Relaxed structures: F-43m ZnTe(110) on I-42d ZnSnAs2(110)

2 cells of ZnTe(110) on 1 of ZnSnAs2(110), with [1-1-2] along [1-11]; the film is strained by −3.8% and −3.9% in the plane and +3.1% along its normal. The learned potential PET-MAD placed the film on the substrate, for up to three pairs of terminations. DFT then relaxed up to 6 Å on each side of the interface, with the rest of the substrate held and the rest of the film rigid, and the same atoms of each slab alone.

The interface (22 As, 11 Sn, 18 Te and 29 Zn atoms), relaxed in r2SCAN+rVV10:
80
Lattice="7.1687 0 0 -2.3937 6.7572 0 0 0 56" pbc="T T F"
As 2.604 0.789 7.497
As 4.857 4.075 7.553
Zn 2.673 3.09 8.216
Sn -2.019 6.585 8.181
Zn 3.506 0.043 9.679
As 1.245 4.325 9.732
Sn -1.184 3.351 9.805
As 5.871 0.737 9.938
As 2.344 0.762 11.767
Sn 2.394 3.385 11.889
Zn -2.385 6.745 11.907
As 4.849 4.293 11.995
As 6.03 0.924 13.855
Sn 3.584 0 13.952
Zn -1.197 3.379 13.952
As 1.136 4.144 14.049
As 4.72 4.144 15.923
Sn 0 0 16.021
Zn 2.388 3.379 16.021
As 2.445 0.924 16.118
As 1.248 4.303 17.992
Zn 3.584 0 18.089
Sn -1.197 3.379 18.089
As 5.917 0.765 18.186
As 2.333 0.765 20.06
Zn 0 0 20.158
Sn 2.388 3.379 20.158
As 4.833 4.303 20.255
As 6.03 0.924 22.129
Sn 3.584 0 22.226
Zn -1.197 3.379 22.226
As 1.136 4.144 22.324
As 4.721 4.145 24.194
Sn 0.005 0.002 24.286
Zn 2.391 3.371 24.28
As 2.449 0.922 24.391
As 1.247 4.324 26.235
Sn -1.18 3.366 26.344
Zn 3.557 0.021 26.387
As 5.899 0.761 26.435
Zn 0.075 0.04 28.329
Sn 2.441 3.273 28.296
As 2.39 0.709 28.4
As 4.821 4.335 28.483
Zn 3.509 0.15 30.439
Te 6.006 0.814 30.541
Zn 5.856 3.383 30.459
Te 1.163 4.266 30.614
Te 2.42 0.817 32.745
Te 4.817 4.213 32.74
Zn 7.12 0.045 32.761
Zn 2.375 3.39 32.797
Zn 3.545 0.041 34.969
Te 6.001 0.832 34.981
Zn 5.927 3.412 34.967
Te 1.215 4.215 34.982
Zn 7.134 0.031 37.191
Te 2.418 0.831 37.191
Zn 2.353 3.41 37.191
Te 4.805 4.21 37.191
Zn 3.549 0.031 39.409
Te 6.002 0.831 39.409
Zn 5.937 3.41 39.409
Te 1.221 4.21 39.409
Zn 7.134 0.031 41.628
Te 2.418 0.831 41.628
Zn 2.353 3.41 41.628
Te 4.805 4.21 41.628
Zn 3.568 0.019 43.803
Zn 5.955 3.397 43.803
Te 6.027 0.813 43.877
Te 1.246 4.192 43.877
Te 2.421 0.834 46.003
Te 4.808 4.213 46.003
Zn 7.115 0.05 46.174
Zn 2.334 3.428 46.174
Zn -0.818 3.126 47.732
Zn 1.57 6.505 47.732
Te 6.174 0.719 48.525
Te 1.393 4.098 48.525

The strained slab of F-43m ZnTe(110) alone (18 Te and 18 Zn atoms), relaxed in r2SCAN+rVV10:
36
Lattice="7.1687 0 0 -2.3937 6.7572 0 0 0 32" pbc="T T F"
Te 6.167 0.711 6.888
Te 1.385 4.092 6.889
Zn -0.827 3.121 7.678
Zn 1.56 6.501 7.679
Zn 7.112 0.047 9.24
Zn 2.331 3.425 9.24
Te 2.415 0.831 9.407
Te 4.801 4.211 9.405
Te 6.023 0.818 11.536
Te 1.241 4.194 11.536
Zn 3.565 0.02 11.604
Zn 5.952 3.401 11.604
Zn 7.131 0.033 13.778
Te 2.415 0.832 13.778
Zn 2.35 3.411 13.778
Te 4.803 4.211 13.778
Zn 3.547 0.033 15.997
Te 5.999 0.832 15.997
Zn 5.934 3.411 15.997
Te 1.218 4.211 15.997
Zn 7.131 0.033 18.215
Te 2.415 0.832 18.215
Zn 2.35 3.411 18.215
Te 4.803 4.211 18.215
Zn 3.566 0.02 20.391
Zn 5.953 3.399 20.391
Te 6.025 0.815 20.464
Te 1.244 4.193 20.464
Te 2.418 0.836 22.59
Te 4.806 4.214 22.59
Zn 7.113 0.051 22.761
Zn 2.331 3.429 22.761
Zn -0.82 3.127 24.319
Zn 1.567 6.506 24.319
Te 6.172 0.72 25.112
Te 1.39 4.099 25.112
